Relaxed structures: P-3m1 Sm2O2S(0001) on R-3m RbLaO2(0001)

2 cells of Sm2O2S(0001) on 2 of RbLaO2(0001), with [11-20] along [11-20]; the film is strained by −4.4% and −4.4% in the plane and +3.5% along its normal. The learned potential PET-MAD placed the film on the substrate, for up to three pairs of terminations. DFT then relaxed up to 6 Å on each side of the interface, with the rest of the substrate held and the rest of the film rigid, and the same atoms of each slab alone.

The interface (6 La, 24 O, 6 Rb, 6 S and 12 Sm atoms), relaxed in r2SCAN+rVV10:
54
Lattice="-1.8612 3.2237 0 -5.5835 -3.2237 0 0 0 53.76" pbc="T T F"
Rb -3.918 -0.114 6.675
O -1.978 -1.141 8.444
O -5.531 -1.044 8.636
La -1.863 1.077 9.569
La -3.742 -2.157 9.802
O -3.683 0.024 10.944
O -1.928 3.184 10.862
Rb -5.583 -1.075 12.915
Rb -1.861 -1.075 12.915
O -3.722 -2.149 14.969
O -1.861 1.075 14.969
La -3.722 0 16.16
La 0 0 16.16
O -5.583 -1.075 17.352
O -1.861 -1.075 17.352
Rb -3.722 -2.149 19.405
Rb -1.861 1.075 19.405
O -3.782 -0.033 21.402
O -5.523 -3.187 21.49
La -1.858 -1.071 22.514
La -5.603 -1.085 22.761
O -1.941 1.03 23.704
O -3.611 -2.083 23.897
Rb -3.573 0.089 25.583
O -3.828 -2.192 28.29
O -2.01 1.006 28.328
Sm -5.716 -1.133 28.94
Sm -1.985 -1.129 29.049
S -3.867 -0.066 30.938
S -0.112 -0.047 30.921
Sm -3.852 -2.206 32.885
Sm -1.99 1.018 32.876
O -5.713 -1.131 33.514
O -1.99 -1.131 33.514
O -3.851 -2.205 35.328
O -1.99 1.018 35.328
Sm -5.713 -1.131 35.97
Sm -1.99 -1.131 35.97
S -3.851 -0.057 37.897
S -0.129 -0.057 37.897
Sm -3.85 -2.206 39.824
Sm -1.989 1.018 39.824
O -5.713 -1.131 40.467
O -1.99 -1.131 40.467
O -3.851 -2.205 42.281
O -1.99 1.018 42.281
Sm -5.71 -1.129 42.85
Sm -1.988 -1.129 42.85
S -3.852 -0.056 44.741
S -0.129 -0.056 44.741
Sm -3.852 -2.206 46.634
Sm -1.991 1.018 46.634
O -5.715 -1.132 47.255
O -1.993 -1.132 47.255

The strained slab of P-3m1 Sm2O2S(0001) alone (12 O, 6 S and 12 Sm atoms), relaxed in r2SCAN+rVV10:
30
Lattice="-1.8612 3.2237 0 -5.5835 -3.2237 0 0 0 32" pbc="T T F"
O -3.857 -2.21 6.419
O -1.996 1.014 6.419
Sm -5.718 -1.135 7.091
Sm -1.995 -1.135 7.091
S -3.857 -0.061 9.033
S -0.135 -0.061 9.033
Sm -3.858 -2.21 10.977
Sm -1.996 1.014 10.977
O -5.718 -1.135 11.617
O -1.996 -1.135 11.617
O -3.857 -2.209 13.431
O -1.995 1.014 13.431
Sm -5.718 -1.135 14.074
Sm -1.996 -1.135 14.074
S -3.857 -0.061 16.001
S -0.135 -0.061 16.001
Sm -3.856 -2.21 17.928
Sm -1.995 1.014 17.928
O -5.718 -1.135 18.57
O -1.996 -1.135 18.57
O -3.857 -2.209 20.384
O -1.995 1.014 20.384
Sm -5.716 -1.133 20.953
Sm -1.993 -1.133 20.953
S -3.858 -0.06 22.845
S -0.135 -0.06 22.845
Sm -3.858 -2.21 24.737
Sm -1.997 1.013 24.737
O -5.721 -1.136 25.358
O -1.998 -1.136 25.358
